Relaxed structures from a DFT study of these cases:
- the reaction Y* + F* + HI(g) → YI* + HF(g) at a top Y atom (originally bonded to 8 F) on YF3(010)
- the reaction YI* + 2 F* → Y vacancy + YF2I(g) at a top Y atom (originally bonded to 8 F) on YF3(010)
- the reaction Y* + 3 F* → Y vacancy + YF3(g) at a top Y atom (originally bonded to 8 F) on YF3(010)
- the reaction Y* + 3 F* + HI(g) → Y vacancy + YF2I(g) + HF(g) at a top Y atom (originally bonded to 8 F) on YF3(010)
- the etch reaction YF3(s) + HI(g) → YF2I(g) + HF(g) of bulk YF3 (Pnma)
- the reaction Y* + F* + SiI4(g) → YI* + SiFI3(g) at a top Y atom (originally bonded to 8 F) on YF3(010)
- the reaction Y* + 3 F* + SiI4(g) → Y vacancy + YF2I(g) + SiFI3(g) at a top Y atom (originally bonded to 8 F) on YF3(010)
- a top Y atom (originally bonded to 8 F) carrying 1 I (the surface has 1 F fewer) on YF3(010)

They can include metastable forms and reference structures, such as a clean host or a free molecule. Learned potentials proposed many of the starting structures, and made any amorphous part.

A slab (107 F, 1 I and 36 Y atoms), relaxed in r2SCAN+rVV10 with the first 36 atoms held:
144
Lattice="13.0249 0 0 4.3416 12.7437 0 0 0 30" pbc="T T F"
F 1.567 1.014 6
F 5.909 1.014 6
F 10.25 1.014 6
F 4.946 4.2 6
F 9.287 4.2 6
F 13.629 4.2 6
F 5.909 7.386 6
F 10.25 7.386 6
F 14.592 7.386 6
F 4.946 10.572 6
F 9.287 10.572 6
F 13.629 10.572 6
F 3.89 0.137 7.216
F 8.231 0.137 7.216
F 12.573 0.137 7.216
F 2.623 3.323 7.216
F 6.965 3.323 7.216
F 11.306 3.323 7.216
F 3.889 6.509 7.216
F 8.231 6.509 7.216
F 12.573 6.509 7.216
F 6.965 9.695 7.216
F 11.306 9.695 7.216
F 15.648 9.695 7.216
Y 4.694 2.387 7.258
Y 9.035 2.386 7.258
Y 13.377 2.387 7.258
Y 6.161 5.572 7.258
Y 10.502 5.572 7.258
Y 14.844 5.572 7.258
Y 4.694 8.758 7.258
Y 9.035 8.758 7.258
Y 13.377 8.758 7.258
Y 6.161 11.944 7.258
Y 10.502 11.944 7.258
Y 14.844 11.944 7.258
F 1.624 1.061 8.569
F 5.962 1.058 8.568
F 10.3 1.055 8.571
F 4.896 4.248 8.572
F 9.234 4.246 8.574
F 13.576 4.244 8.569
F 5.961 7.427 8.573
F 10.299 7.428 8.579
F 14.639 7.429 8.575
F 4.898 10.611 8.573
F 9.233 10.613 8.57
F 13.574 10.611 8.574
F 3.83 2.147 9.391
F 8.159 2.143 9.385
F 12.502 2.136 9.384
F 2.693 5.337 9.395
F 7.04 5.331 9.401
F 11.378 5.333 9.39
F 3.821 8.511 9.393
F 8.158 8.511 9.388
F 12.495 8.509 9.4
F 7.031 11.703 9.383
F 11.37 11.693 9.389
F 15.72 11.695 9.386
Y 2.462 0.84 10.681
Y 6.801 0.833 10.674
Y 11.141 0.822 10.686
F 1.796 3.048 10.669
F 10.473 3.036 10.678
F 6.144 3.061 10.687
Y 4.054 4.03 10.686
Y 8.396 4.014 10.687
Y 12.734 4.007 10.676
F 4.728 6.235 10.692
F 9.071 6.235 10.705
F 13.393 6.229 10.703
Y 6.802 7.203 10.688
Y 11.14 7.2 10.704
Y 15.473 7.214 10.696
F 6.148 9.417 10.694
F 10.467 9.41 10.702
F 14.817 9.419 10.68
Y 4.053 10.389 10.685
Y 8.381 10.394 10.671
Y 12.73 10.383 10.696
F 4.716 12.603 10.681
F 9.05 12.612 10.679
F 13.399 12.595 10.679
F 8.166 2.127 11.967
F 12.498 2.126 11.969
F 3.816 2.166 11.978
F 2.69 5.339 11.979
F 7.067 5.345 12.005
F 11.349 5.295 11.959
F 3.832 8.512 11.977
F 8.199 8.495 11.972
F 12.488 8.499 11.986
F 7.013 11.703 11.963
F 11.363 11.711 11.967
F 15.708 11.682 11.973
F 10.295 1.029 12.798
F 1.623 1.061 12.792
F 5.958 1.085 12.781
F 9.229 4.213 12.806
F 13.59 4.206 12.777
F 4.906 4.276 12.8
F 5.986 7.435 12.812
F 14.654 7.467 12.814
F 4.882 10.615 12.802
F 13.57 10.582 12.808
F 9.188 10.65 12.773
F 10.345 7.405 12.934
F 12.624 6.41 14.015
F 8.214 0.123 14.145
F 12.574 0.123 14.147
F 3.884 0.177 14.128
Y 9.009 2.335 14.111
Y 4.698 2.418 14.108
Y 13.385 2.37 14.107
F 6.965 3.328 14.141
F 11.307 3.277 14.13
Y 10.557 5.459 14.104
Y 6.197 5.588 14.132
Y 14.836 5.574 14.101
Y 4.678 8.756 14.117
Y 9.007 8.818 14.091
F 6.957 9.699 14.117
F 11.247 9.772 14.053
Y 6.162 11.945 14.106
Y 14.842 11.906 14.114
Y 10.476 11.977 14.091
F 2.63 3.332 14.167
F 3.891 6.524 14.165
Y 13.298 8.725 14.159
F 15.651 9.696 14.193
F 8.326 6.54 14.255
F 13.602 4.19 15.348
F 9.224 10.637 15.332
F 1.567 1.006 15.369
F 5.911 1.045 15.359
F 10.236 0.976 15.368
F 9.293 4.135 15.361
F 4.97 4.228 15.373
F 5.928 7.401 15.369
F 14.546 7.36 15.376
F 4.967 10.568 15.372
F 13.59 10.556 15.367
I 10.723 7.536 16.435

A slab (107 F, 1 I and 36 Y atoms), relaxed in r2SCAN+rVV10 with the first 36 atoms held:
144
Lattice="13.0249 0 0 4.3416 12.7437 0 0 0 30" pbc="T T F"
F 1.567 1.014 6
F 5.909 1.014 6
F 10.25 1.014 6
F 4.946 4.2 6
F 9.287 4.2 6
F 13.629 4.2 6
F 5.909 7.386 6
F 10.25 7.386 6
F 14.592 7.386 6
F 4.946 10.572 6
F 9.287 10.572 6
F 13.629 10.572 6
F 3.89 0.137 7.216
F 8.231 0.137 7.216
F 12.573 0.137 7.216
F 2.623 3.323 7.216
F 6.965 3.323 7.216
F 11.306 3.323 7.216
F 3.889 6.509 7.216
F 8.231 6.509 7.216
F 12.573 6.509 7.216
F 6.965 9.695 7.216
F 11.306 9.695 7.216
F 15.648 9.695 7.216
Y 4.694 2.387 7.258
Y 9.035 2.386 7.258
Y 13.377 2.387 7.258
Y 6.161 5.572 7.258
Y 10.502 5.572 7.258
Y 14.844 5.572 7.258
Y 4.694 8.758 7.258
Y 9.035 8.758 7.258
Y 13.377 8.758 7.258
Y 6.161 11.944 7.258
Y 10.502 11.944 7.258
Y 14.844 11.944 7.258
F 1.621 1.06 8.573
F 5.959 1.062 8.572
F 10.302 1.058 8.569
F 4.894 4.241 8.573
F 9.24 4.243 8.574
F 13.581 4.242 8.579
F 5.959 7.426 8.573
F 10.304 7.425 8.574
F 14.645 7.427 8.57
F 4.896 10.615 8.57
F 9.235 10.614 8.57
F 13.571 10.617 8.568
F 3.815 2.146 9.401
F 8.161 2.149 9.395
F 12.5 2.147 9.389
F 2.697 5.326 9.388
F 7.034 5.326 9.393
F 11.384 5.321 9.398
F 3.823 8.514 9.383
F 8.163 8.511 9.386
F 12.505 8.507 9.388
F 7.038 11.7 9.388
F 11.366 11.703 9.39
F 15.718 11.697 9.383
Y 2.462 0.827 10.686
Y 6.8 0.841 10.689
Y 11.141 0.825 10.674
F 1.786 3.049 10.707
F 6.126 3.048 10.692
F 10.484 3.044 10.701
Y 4.052 4.019 10.689
Y 8.403 4.027 10.694
Y 12.74 4.014 10.704
F 4.71 6.231 10.695
F 9.061 6.233 10.68
F 13.41 6.223 10.701
Y 2.47 7.209 10.671
Y 6.806 7.204 10.687
Y 11.148 7.195 10.693
F 6.145 9.417 10.681
F 10.482 9.415 10.683
F 14.821 9.42 10.675
Y 4.057 10.39 10.683
Y 8.399 10.385 10.683
Y 12.726 10.392 10.674
F 4.725 12.598 10.675
F 9.055 12.615 10.689
F 13.395 12.605 10.671
F 12.529 2.11 11.959
F 3.79 2.158 12.007
F 8.16 2.154 11.979
F 2.656 5.311 11.972
F 7.025 5.327 11.978
F 11.389 5.31 11.984
F 3.839 8.514 11.964
F 8.178 8.504 11.973
F 12.509 8.52 11.966
F 7.041 11.687 11.971
F 11.367 11.711 11.976
F 15.724 11.694 11.967
F 1.627 1.025 12.806
F 10.286 1.031 12.775
F 5.949 1.081 12.802
F 4.871 4.249 12.812
F 9.221 4.282 12.813
F 5.974 7.43 12.802
F 10.313 7.395 12.804
F 14.685 7.464 12.774
F 4.908 10.607 12.795
F 9.234 10.61 12.796
F 13.567 10.631 12.78
F 13.536 4.219 12.932
F 11.254 3.229 14.018
F 12.628 6.575 14.05
F 3.899 0.13 14.143
F 12.567 0.103 14.137
Y 13.325 2.275 14.104
Y 4.664 2.399 14.132
Y 9.037 2.391 14.101
Y 6.181 5.572 14.118
Y 14.871 5.632 14.091
F 3.895 6.511 14.118
Y 9.062 8.737 14.11
Y 4.691 8.753 14.109
Y 13.38 8.782 14.091
F 11.305 9.703 14.137
F 15.654 9.726 14.13
Y 6.2 11.896 14.113
Y 14.83 11.944 14.103
Y 10.491 11.956 14.108
F 8.217 0.145 14.157
F 6.96 3.335 14.163
Y 10.577 5.539 14.158
F 8.234 6.521 14.195
F 6.981 9.667 14.151
F 2.532 3.354 14.251
F 14.643 7.45 15.331
F 1.572 0.951 15.358
F 5.886 1.031 15.371
F 10.263 1.012 15.351
F 4.932 4.213 15.369
F 9.325 4.179 15.375
F 5.881 7.375 15.376
F 10.306 7.379 15.361
F 4.965 10.551 15.371
F 9.285 10.569 15.361
F 13.62 10.581 15.362
I 13.162 4.346 16.437

A molecule (2 F, 1 I and 1 Y atoms), relaxed in r2SCAN+rVV10:
4
pbc="F F F"
Y 0.074 -0.164 0.069
F 1.847 -0.242 0.929
F -0.814 -1.897 -0.238
I -1.107 2.303 -0.759
